Relaxed structures from a DFT study of the bcc Mo(110) / Y-terminated C15 Al2Y(111) junction

They can include metastable forms and reference structures, such as a clean host or a free molecule. Learned potentials proposed many of the starting structures, and made any amorphous part.

One of the parted halves (Mo115), relaxed in r2SCAN with the first 46 atoms held:
115
Lattice="11.1795 0 0 3.1534 14.3905 0 0 0 35" pbc="T T F"
Mo 1.527 0.313 6.5
Mo 4.58 0.939 6.5
Mo 7.634 1.564 6.5
Mo 10.687 2.19 6.5
Mo 2.561 2.816 6.5
Mo 5.615 3.441 6.5
Mo 8.668 4.067 6.5
Mo 11.722 4.693 6.5
Mo 3.596 5.318 6.5
Mo 6.649 5.944 6.5
Mo 9.703 6.57 6.5
Mo 1.577 7.195 6.5
Mo 4.63 7.821 6.5
Mo 7.684 8.447 6.5
Mo 10.737 9.072 6.5
Mo 2.611 9.698 6.5
Mo 5.665 10.324 6.5
Mo 8.718 10.949 6.5
Mo 11.772 11.575 6.5
Mo 3.646 12.201 6.5
Mo 6.699 12.826 6.5
Mo 9.753 13.452 6.5
Mo 12.806 14.078 6.5
Mo 0 0 8.729
Mo 3.053 0.626 8.729
Mo 6.107 1.251 8.729
Mo 9.16 1.877 8.729
Mo 1.034 2.503 8.729
Mo 4.088 3.128 8.729
Mo 7.141 3.754 8.729
Mo 10.195 4.38 8.729
Mo 2.069 5.005 8.729
Mo 5.122 5.631 8.729
Mo 8.176 6.257 8.729
Mo 11.229 6.882 8.729
Mo 3.103 7.508 8.729
Mo 6.157 8.134 8.729
Mo 9.21 8.759 8.729
Mo 12.264 9.385 8.729
Mo 4.138 10.011 8.729
Mo 7.191 10.636 8.729
Mo 10.245 11.262 8.729
Mo 13.298 11.888 8.729
Mo 5.172 12.514 8.729
Mo 8.226 13.139 8.729
Mo 11.279 13.765 8.729
Mo 1.527 0.313 10.959
Mo 4.58 0.939 10.959
Mo 7.634 1.564 10.959
Mo 10.687 2.19 10.959
Mo 2.561 2.816 10.959
Mo 5.615 3.441 10.959
Mo 8.668 4.067 10.959
Mo 11.722 4.693 10.959
Mo 3.596 5.318 10.959
Mo 6.649 5.944 10.959
Mo 9.703 6.569 10.959
Mo 1.577 7.195 10.959
Mo 4.63 7.821 10.959
Mo 7.684 8.447 10.959
Mo 10.737 9.072 10.959
Mo 2.611 9.698 10.959
Mo 5.665 10.324 10.959
Mo 8.718 10.949 10.959
Mo 11.772 11.575 10.959
Mo 3.646 12.201 10.959
Mo 6.699 12.826 10.959
Mo 9.753 13.452 10.959
Mo 12.806 14.078 10.959
Mo 0 0 13.201
Mo 3.053 0.626 13.201
Mo 6.107 1.251 13.201
Mo 9.16 1.877 13.201
Mo 1.034 2.503 13.201
Mo 4.088 3.128 13.201
Mo 7.141 3.754 13.201
Mo 10.195 4.379 13.201
Mo 2.069 5.005 13.201
Mo 5.122 5.631 13.201
Mo 8.176 6.257 13.201
Mo 11.229 6.882 13.201
Mo 3.103 7.508 13.201
Mo 6.157 8.134 13.201
Mo 9.21 8.759 13.201
Mo 12.264 9.385 13.201
Mo 4.138 10.011 13.201
Mo 7.191 10.636 13.201
Mo 10.245 11.262 13.201
Mo 13.298 11.888 13.201
Mo 5.172 12.514 13.201
Mo 8.225 13.139 13.201
Mo 11.279 13.765 13.201
Mo 1.527 0.313 15.323
Mo 4.581 0.939 15.322
Mo 7.634 1.564 15.322
Mo 10.687 2.19 15.322
Mo 2.562 2.815 15.322
Mo 5.615 3.441 15.322
Mo 8.669 4.067 15.322
Mo 11.722 4.692 15.322
Mo 3.596 5.32 15.322
Mo 6.649 5.943 15.322
Mo 9.703 6.57 15.322
Mo 1.577 7.194 15.322
Mo 4.63 7.821 15.322
Mo 7.684 8.446 15.322
Mo 10.738 9.073 15.322
Mo 2.611 9.698 15.322
Mo 5.665 10.323 15.321
Mo 8.719 10.949 15.322
Mo 11.772 11.575 15.322
Mo 3.645 12.201 15.322
Mo 6.699 12.827 15.322
Mo 9.753 13.452 15.322
Mo 12.806 14.077 15.322

One of the parted halves (Al54Y36), relaxed in r2SCAN with the first 36 atoms held:
90
Lattice="11.1795 0 0 3.1534 14.3905 0 0 0 35" pbc="T T F"
Al 0.493 2.123 24.829
Al 3.288 2.123 24.829
Al 6.083 2.123 24.829
Al 8.878 2.123 24.829
Al 1.951 4.521 24.829
Al 7.54 4.521 24.829
Al 3.408 6.92 24.829
Al 6.203 6.92 24.829
Al 8.997 6.92 24.829
Al 11.792 6.92 24.829
Al 4.865 9.318 24.829
Al 10.455 9.318 24.829
Al 3.527 11.717 24.829
Al 6.322 11.717 24.829
Al 9.117 11.717 24.829
Al 11.912 11.717 24.829
Al 7.779 14.115 24.829
Al 13.369 14.115 24.829
Y 4.736 4.517 26.53
Y 10.326 4.517 26.53
Y 2.06 9.314 26.53
Y 7.65 9.314 26.53
Y 4.975 14.111 26.53
Y 10.565 14.111 26.53
Al 4.66 1.321 27.095
Al 10.25 1.321 27.095
Al 1.985 6.118 27.095
Al 7.574 6.118 27.095
Al 4.899 10.915 27.095
Al 10.489 10.915 27.095
Y 1.909 2.922 27.66
Y 7.498 2.922 27.66
Y 4.823 7.719 27.66
Y 10.413 7.719 27.66
Y 7.737 12.515 27.66
Y 13.327 12.515 27.66
Y 1.93 2.932 17.529
Y 7.519 2.931 17.529
Y 4.843 7.728 17.528
Y 10.435 7.729 17.528
Y 7.759 12.525 17.529
Y 13.348 12.524 17.528
Al 4.767 4.533 17.87
Al 10.357 4.533 17.87
Al 2.092 9.33 17.87
Al 7.682 9.33 17.87
Al 5.006 14.127 17.87
Al 10.595 14.127 17.87
Y 4.694 1.34 18.655
Y 10.284 1.339 18.654
Y 2.019 6.136 18.655
Y 7.609 6.137 18.654
Y 4.933 10.933 18.654
Y 10.523 10.933 18.655
Al 1.882 1.324 20.257
Al 7.472 1.324 20.257
Al 3.347 3.734 20.265
Al 6.13 3.734 20.256
Al 8.936 3.734 20.265
Al 11.719 3.733 20.255
Al 4.797 6.121 20.257
Al 10.386 6.121 20.256
Al 3.454 8.53 20.255
Al 6.261 8.531 20.265
Al 9.044 8.53 20.255
Al 11.851 8.531 20.265
Al 7.711 10.918 20.257
Al 13.301 10.918 20.256
Al 3.585 13.328 20.265
Al 6.368 13.327 20.256
Al 9.175 13.328 20.265
Al 11.958 13.327 20.255
Y 4.664 1.325 22.007
Y 10.254 1.325 22.006
Y 1.989 6.122 22.007
Y 7.579 6.122 22.006
Y 4.903 10.919 22.006
Y 10.493 10.919 22.007
Al 1.917 2.927 22.548
Al 7.507 2.927 22.547
Al 4.831 7.724 22.547
Al 10.421 7.723 22.547
Al 7.746 12.52 22.548
Al 13.335 12.52 22.547
Y 4.759 4.528 23.108
Y 10.349 4.528 23.108
Y 2.084 9.325 23.108
Y 7.673 9.325 23.108
Y 4.998 14.121 23.108
Y 10.588 14.121 23.108

One of the parted halves (Al54Y36, net moment 0.4 μB), relaxed in r2SCAN with the first 36 atoms held:
90
Lattice="11.1795 0 0 3.1534 14.3905 0 0 0 35" pbc="T T F"
Al 0.493 2.123 24.829
Al 3.288 2.123 24.829
Al 6.083 2.123 24.829
Al 8.878 2.123 24.829
Al 1.951 4.521 24.829
Al 7.54 4.521 24.829
Al 3.408 6.92 24.829
Al 6.203 6.92 24.829
Al 8.997 6.92 24.829
Al 11.792 6.92 24.829
Al 4.865 9.318 24.829
Al 10.455 9.318 24.829
Al 3.527 11.717 24.829
Al 6.322 11.717 24.829
Al 9.117 11.717 24.829
Al 11.912 11.717 24.829
Al 7.779 14.115 24.829
Al 13.369 14.115 24.829
Y 4.736 4.517 26.53
Y 10.326 4.517 26.53
Y 2.06 9.314 26.53
Y 7.65 9.314 26.53
Y 4.975 14.111 26.53
Y 10.565 14.111 26.53
Al 4.66 1.321 27.095
Al 10.25 1.321 27.095
Al 1.985 6.118 27.095
Al 7.574 6.118 27.095
Al 4.899 10.915 27.095
Al 10.489 10.915 27.095
Y 1.909 2.922 27.66
Y 7.498 2.922 27.66
Y 4.823 7.719 27.66
Y 10.413 7.719 27.66
Y 7.737 12.515 27.66
Y 13.327 12.515 27.66
Y 1.922 2.927 17.504
Y 7.511 2.928 17.504
Y 4.835 7.724 17.504
Y 10.425 7.724 17.505
Y 7.751 12.521 17.503
Y 13.34 12.521 17.505
Al 4.753 4.527 17.886
Al 10.342 4.527 17.886
Al 2.077 9.323 17.886
Al 7.667 9.324 17.886
Al 4.991 14.12 17.885
Al 10.581 14.121 17.886
Y 4.691 1.336 18.646
Y 10.28 1.336 18.646
Y 2.015 6.132 18.646
Y 7.604 6.133 18.646
Y 4.929 10.93 18.646
Y 10.519 10.93 18.647
Al 1.881 1.323 20.249
Al 7.471 1.323 20.249
Al 6.128 3.731 20.248
Al 11.717 3.731 20.248
Al 4.795 6.12 20.249
Al 10.385 6.12 20.25
Al 3.452 8.528 20.248
Al 9.042 8.528 20.248
Al 7.71 10.917 20.249
Al 6.367 13.325 20.247
Al 11.956 13.325 20.249
Al 3.343 3.731 20.256
Al 8.933 3.731 20.256
Al 6.257 8.528 20.256
Al 11.847 8.527 20.256
Al 13.3 10.917 20.25
Al 3.582 13.324 20.256
Al 9.172 13.324 20.255
Y 4.664 1.324 21.993
Y 10.253 1.324 21.994
Y 1.988 6.121 21.993
Y 7.578 6.121 21.994
Y 4.903 10.918 21.994
Y 10.492 10.917 21.994
Al 1.915 2.925 22.543
Al 7.505 2.925 22.543
Al 4.829 7.722 22.543
Al 10.419 7.722 22.543
Al 7.743 12.519 22.543
Al 13.333 12.519 22.543
Y 4.756 4.526 23.112
Y 10.346 4.526 23.112
Y 2.081 9.323 23.112
Y 7.67 9.323 23.112
Y 4.995 14.12 23.112
Y 10.584 14.12 23.112
